Relaxed structures: P42/mnm MoO2(101) on I-42d AgAlTe2(101)

3 cells of MoO2(101) on 2 of AgAlTe2(101), with [11-1] along [11-1]; the film is strained by +3.7% and +0.5% in the plane and −1.4% along its normal. The learned potential PET-MAD placed the film on the substrate, for up to three pairs of terminations. DFT then relaxed up to 6 Å on each side of the interface, with the rest of the substrate held and the rest of the film rigid, and the same atoms of each slab alone.

The interface (16 Ag, 16 Al, 30 Mo, 60 O and 32 Te atoms), relaxed in r2SCAN+rVV10:
154
Lattice="-3.1689 6.7986 0 -9.5066 -6.7986 0 0 0 46.08" pbc="T T F"
Te -5.392 -2.876 6.509
Te -2.223 3.923 6.509
Ag -9.743 -4.374 7.327
Ag -6.574 2.425 7.327
Ag -9.886 -1.518 7.98
Ag -3.548 -1.518 7.98
Te -10.927 1.103 8.44
Te -4.589 1.103 8.44
Al -6.248 -3.535 8.857
Al -3.079 3.264 8.857
Te -7.747 -1.505 9.679
Te -4.579 5.293 9.679
Al -9.491 -6.187 10.358
Al -6.322 0.611 10.358
Te -7.912 2.606 10.93
Te -1.575 2.606 10.93
Ag -9.507 -2.064 11.761
Ag -3.169 -2.064 11.761
Te -11.22 0.005 12.462
Te -4.882 0.005 12.462
Ag -9.507 2.074 13.163
Ag -3.169 2.074 13.163
Te -7.922 -2.596 13.977
Te -4.753 4.203 13.977
Al -6.338 -0.587 14.565
Al -3.169 6.212 14.565
Te -7.794 1.482 15.266
Te -1.456 1.482 15.266
Al -9.507 -3.247 15.966
Al -6.338 3.551 15.966
Te -11.091 -1.238 16.554
Te -4.753 -1.238 16.554
Ag -9.507 0.89 17.368
Ag -3.169 0.89 17.368
Te -8.051 -3.839 18.069
Te -4.882 2.959 18.069
Ag -6.338 -1.77 18.77
Ag -3.169 5.028 18.77
Te -7.922 0.359 19.585
Te -1.584 0.359 19.585
Al -9.507 -4.431 20.172
Al -6.338 2.368 20.172
Te -10.963 -2.362 20.873
Te -4.625 -2.362 20.873
Al -9.507 -0.293 21.574
Al -3.169 -0.293 21.574
Te -7.922 -5.083 22.161
Te -4.753 1.716 22.161
Ag -3.227 3.888 22.957
Ag -6.11 -3.114 23.14
Te -7.824 -0.857 23.557
Te -1.863 -0.943 23.678
Ag -9.379 -5.927 24.359
Ag -6.307 1.418 24.486
Te -1.487 3.087 24.952
Al -9.339 -1.752 25.448
Te -8.002 3.282 25.592
Al -3.347 -1.382 25.839
Te -10.834 0.111 26.384
Te -4.571 0.854 26.778
Al -2.92 2.966 27.122
Te -4.304 5.338 27.238
Te -8.205 -3.098 27.395
Al -9.433 1.791 27.852
O -2.291 2.633 28.739
O -4.376 -2.018 29.013
O -7.001 -0.921 29.112
O -9.62 0.498 29.14
O -9.209 -5.569 29.174
O -5.068 3.35 29.234
Mo -9.786 -3.805 29.538
Mo -6.172 -2.608 29.453
Mo -11.454 -0.323 29.545
Mo -2.667 -1.699 29.563
Mo -4.068 1.863 29.629
Mo -7.637 0.701 29.689
O -7.773 -3.578 30.25
O -10.159 -2.049 30.237
O -2.842 0.16 30.173
O -5.637 0.978 30.192
O -8.044 2.52 30.309
O -3.353 5.482 30.261
O -10.309 -4.723 31.336
O -5.675 -1.821 31.309
O -8.16 -0.202 31.341
O -11.003 0.46 31.323
O -3.521 2.733 31.268
O -5.994 4.346 31.38
Mo -8.236 -4.498 32.036
Mo -9.834 -1.106 32.042
Mo -2.377 1.159 32.014
Mo -6.119 -0.019 32.061
Mo -7.706 3.437 32.063
Mo -3.973 4.563 32.052
O -6.309 -4.157 32.578
O -8.794 -2.721 32.585
O -11.565 -1.905 32.586
O -1.36 -0.453 32.578
O -4.192 0.35 32.555
O -6.664 1.804 32.585
O -2.362 2.305 33.642
O -9.07 -5.315 33.671
O -4.47 -2.209 33.684
O -6.954 -0.791 33.667
O -9.754 0.055 33.662
O -4.83 3.747 33.662
Mo -7.137 -4.968 34.211
Mo -8.722 -1.568 34.213
Mo -5.024 -0.435 34.211
Mo -1.328 0.698 34.213
Mo -6.609 2.965 34.213
Mo -2.912 4.097 34.211
O -7.58 -3.127 34.931
O -10.431 -2.44 34.897
O -3.037 -0.174 34.897
O -5.468 1.406 34.931
O -8.318 2.093 34.897
O -3.355 5.938 34.931
O -5.441 -1.343 35.992
O -8.278 -0.636 35.957
O -10.723 0.923 35.992
O -0.884 1.63 35.957
O -3.329 3.189 35.992
O -6.165 3.896 35.957
Mo -10.86 -3.406 36.697
Mo -7.099 -2.153 36.693
Mo -3.466 -1.14 36.697
Mo -12.381 0.113 36.693
Mo -8.747 1.127 36.697
Mo -4.987 2.379 36.693
O -6.118 -3.837 37.24
O -8.908 -2.98 37.218
O -11.399 -1.571 37.24
O -1.514 -0.713 37.218
O -4.005 0.695 37.24
O -6.795 1.553 37.218
O -9.109 -5.584 38.404
O -4.22 -1.937 38.398
O -6.997 -1.052 38.404
O -9.501 0.329 38.398
O -2.107 2.595 38.398
O -4.884 3.481 38.404
Mo -9.655 -3.654 38.826
Mo -2.261 -1.387 38.826
Mo -7.543 0.879 38.826
Mo -6.128 -2.827 38.852
Mo -11.41 -0.561 38.852
Mo -4.016 1.705 38.852
O -7.773 -3.407 39.511
O -5.66 1.125 39.511
O -3.548 5.658 39.511
O -10.328 -2.081 39.559
O -2.934 0.185 39.559
O -8.215 2.451 39.559

The strained slab of P42/mnm MoO2(101) alone (30 Mo and 60 O atoms), relaxed in r2SCAN+rVV10:
90
Lattice="-3.1689 6.7986 0 -9.5066 -6.7986 0 0 0 24" pbc="T T F"
O -9.113 -5.531 6.807
O -4.343 -2.083 6.81
O -7 -0.998 6.807
O -9.624 0.182 6.81
O -2.23 2.449 6.811
O -4.887 3.534 6.807
Mo -10.032 -3.936 7.348
Mo -6.171 -2.569 7.335
Mo -2.639 -1.67 7.348
Mo -11.453 -0.303 7.335
Mo -7.92 0.596 7.348
Mo -4.059 1.963 7.335
O -7.645 -3.577 7.91
O -10.185 -2.138 7.906
O -2.791 0.127 7.906
O -5.532 0.956 7.91
O -8.073 2.394 7.906
O -3.42 5.488 7.91
O -5.604 -1.807 9.029
O -10.886 0.459 9.029
O -3.491 2.726 9.028
O -10.173 -4.807 9.053
O -8.06 -0.275 9.053
O -5.948 4.258 9.054
Mo -8.168 -4.528 9.772
Mo -9.78 -1.144 9.772
Mo -6.056 0.004 9.772
Mo -2.386 1.122 9.772
Mo -7.667 3.389 9.772
Mo -3.943 4.537 9.772
O -6.24 -4.181 10.286
O -8.729 -2.752 10.291
O -11.522 -1.915 10.286
O -1.335 -0.486 10.291
O -4.128 0.351 10.286
O -6.617 1.78 10.291
O -9.017 -5.338 11.375
O -4.425 -2.233 11.361
O -6.904 -0.806 11.375
O -9.706 0.033 11.361
O -2.312 2.299 11.361
O -4.792 3.727 11.376
Mo -7.093 -4.988 11.922
Mo -8.677 -1.588 11.923
Mo -4.98 -0.456 11.922
Mo -1.283 0.678 11.923
Mo -6.565 2.944 11.923
Mo -2.867 4.077 11.922
O -7.536 -3.147 12.641
O -10.386 -2.46 12.608
O -2.992 -0.194 12.608
O -5.423 1.386 12.641
O -8.274 2.072 12.608
O -3.311 5.918 12.641
O -5.397 -1.363 13.702
O -8.233 -0.656 13.668
O -10.678 0.903 13.702
O -0.839 1.61 13.668
O -3.284 3.169 13.702
O -6.121 3.876 13.668
Mo -10.815 -3.426 14.408
Mo -7.055 -2.173 14.404
Mo -3.421 -1.16 14.408
Mo -12.336 0.093 14.404
Mo -8.703 1.106 14.408
Mo -4.942 2.359 14.404
O -8.864 -3 14.929
O -1.47 -0.734 14.929
O -6.751 1.532 14.929
O -6.073 -3.857 14.951
O -11.355 -1.591 14.951
O -3.961 0.675 14.951
O -9.065 -5.604 16.115
O -4.175 -1.958 16.109
O -6.952 -1.072 16.115
O -9.457 0.309 16.109
O -2.063 2.575 16.109
O -4.84 3.46 16.115
Mo -9.611 -3.674 16.537
Mo -2.217 -1.408 16.537
Mo -7.498 0.859 16.537
Mo -6.084 -2.848 16.563
Mo -11.365 -0.582 16.563
Mo -3.971 1.685 16.563
O -7.728 -3.427 17.221
O -5.616 1.105 17.221
O -3.503 5.638 17.221
O -10.284 -2.101 17.27
O -2.889 0.165 17.27
O -8.171 2.431 17.27

The interface (16 Ag, 16 Al, 30 Mo, 60 O and 32 Te atoms), relaxed in r2SCAN+rVV10:
154
Lattice="-3.1689 6.7986 0 -9.5066 -6.7986 0 0 0 48" pbc="T T F"
Te -11.02 1.178 7.428
Te -4.682 1.178 7.428
Te -7.873 -1.415 8.386
Te -4.704 5.383 8.386
Al -6.754 -3.708 8.68
Al -3.585 3.091 8.68
Al -9.503 -6.289 9.305
Al -6.334 0.51 9.305
Te -7.792 2.64 10.034
Te -1.454 2.64 10.034
Ag -9.36 -1.937 10.683
Ag -3.022 -1.937 10.683
Te -11.242 -0.021 11.455
Te -4.904 -0.021 11.455
Ag -9.527 2.061 12.133
Ag -3.189 2.061 12.133
Te -7.922 -2.596 12.976
Te -4.753 4.203 12.976
Al -6.338 -0.587 13.563
Al -3.169 6.212 13.563
Te -7.794 1.482 14.264
Te -1.456 1.482 14.264
Al -9.507 -3.247 14.965
Al -6.338 3.551 14.965
Te -11.091 -1.238 15.552
Te -4.753 -1.238 15.552
Ag -9.507 0.89 16.367
Ag -3.169 0.89 16.367
Te -8.051 -3.839 17.068
Te -4.882 2.959 17.068
Ag -6.338 -1.77 17.769
Ag -3.169 5.028 17.769
Te -7.922 0.359 18.583
Te -1.584 0.359 18.583
Al -9.507 -4.431 19.171
Al -6.338 2.368 19.171
Te -10.963 -2.362 19.871
Te -4.625 -2.362 19.871
Al -9.507 -0.293 20.572
Al -3.169 -0.293 20.572
Te -7.922 -5.083 21.16
Te -4.753 1.716 21.16
Ag -6.338 -2.954 21.974
Ag -3.169 3.845 21.974
Te -8.051 -0.885 22.675
Te -1.713 -0.885 22.675
Ag -9.507 -5.615 23.376
Ag -6.338 1.184 23.376
Te -11.019 -3.433 24.105
Te -7.856 3.345 24.189
Al -3.197 -1.359 24.819
Al -9.368 -1.521 24.856
Te -11.018 0.516 25.441
Te -4.617 0.729 25.618
Al -6.295 -4.236 26.125
Al -3.126 2.884 26.104
Te -7.643 -2.113 26.773
Te -4.742 4.896 26.835
Ag -10.381 -1.14 27.75
Ag -9.462 -6.123 27.808
Ag -6.161 2.824 27.836
Ag -6.025 -0.011 28.025
Te -1.516 2.977 28.108
Te -8.6 1.276 28.228
O -4.54 2.154 30.045
O -6.66 -2.454 30.116
O -9.318 -1.436 30.127
O -11.926 -0.158 30.056
O -7.152 3.315 30.119
O -2.025 0.779 30.18
Mo -10.081 0.278 30.536
Mo -6.44 1.595 30.474
Mo -8.471 -3.016 30.614
Mo -4.974 -1.958 30.634
Mo -2.834 2.456 30.553
Mo -4.184 6.067 30.621
O -9.971 -3.998 31.232
O -5.115 -0.175 31.229
O -7.926 0.593 31.218
O -2.975 4.275 31.2
O -7.222 -4.768 31.254
O -2.502 -1.697 31.256
O -5.124 -2.889 32.329
O -7.967 -2.197 32.318
O -10.411 -0.618 32.319
O -0.539 0.083 32.318
O -5.82 2.319 32.287
O -3.011 1.674 32.379
Mo -6.829 -3.78 33.048
Mo -8.387 -0.358 33.04
Mo -4.683 0.775 33.049
Mo -6.241 4.137 33.025
Mo -2.552 5.296 33.015
Mo -0.991 1.899 33.053
O -8.571 -4.557 33.575
O -11.037 -3.119 33.573
O -3.655 -0.859 33.57
O -6.462 -0.018 33.564
O -8.951 1.409 33.58
O -4.331 4.491 33.562
O -6.747 -2.605 34.648
O -12.025 -0.346 34.637
O -7.112 3.35 34.646
O -9.228 -1.178 34.659
O -1.831 1.088 34.664
O -4.638 1.923 34.657
Mo -9.412 -5.361 35.2
Mo -10.996 -1.961 35.201
Mo -7.299 -0.828 35.2
Mo -3.602 0.305 35.201
Mo -8.884 2.572 35.201
Mo -5.186 3.704 35.2
O -7.424 -5.099 35.886
O -9.855 -3.519 35.919
O -2.461 -1.253 35.919
O -5.311 -0.567 35.886
O -7.742 1.013 35.919
O -3.199 3.966 35.886
O -5.271 -3.295 36.945
O -10.552 -1.029 36.945
O -3.158 1.237 36.945
O -7.716 -1.736 36.98
O -0.322 0.53 36.98
O -5.603 2.796 36.98
Mo -9.374 -2.546 37.682
Mo -5.74 -1.532 37.686
Mo -1.98 -0.28 37.682
Mo -11.021 0.734 37.686
Mo -7.261 1.987 37.682
Mo -3.628 3 37.686
O -8.392 -4.23 38.229
O -3.789 -1.106 38.207
O -6.28 0.303 38.229
O -9.07 1.16 38.207
O -1.676 3.426 38.207
O -4.167 4.835 38.229
O -6.494 -2.33 39.387
O -9.271 -1.445 39.393
O -11.776 -0.064 39.387
O -1.877 0.822 39.393
O -4.382 2.202 39.387
O -7.159 3.088 39.393
Mo -8.403 -3.22 39.84
Mo -4.536 -1.78 39.815
Mo -9.817 0.486 39.815
Mo -6.29 1.312 39.84
Mo -2.423 2.752 39.815
Mo -4.178 5.845 39.84
O -7.321 -4.74 40.548
O -10.047 -3.8 40.499
O -2.653 -1.534 40.499
O -5.208 -0.208 40.548
O -7.935 0.733 40.499
O -3.096 4.325 40.548
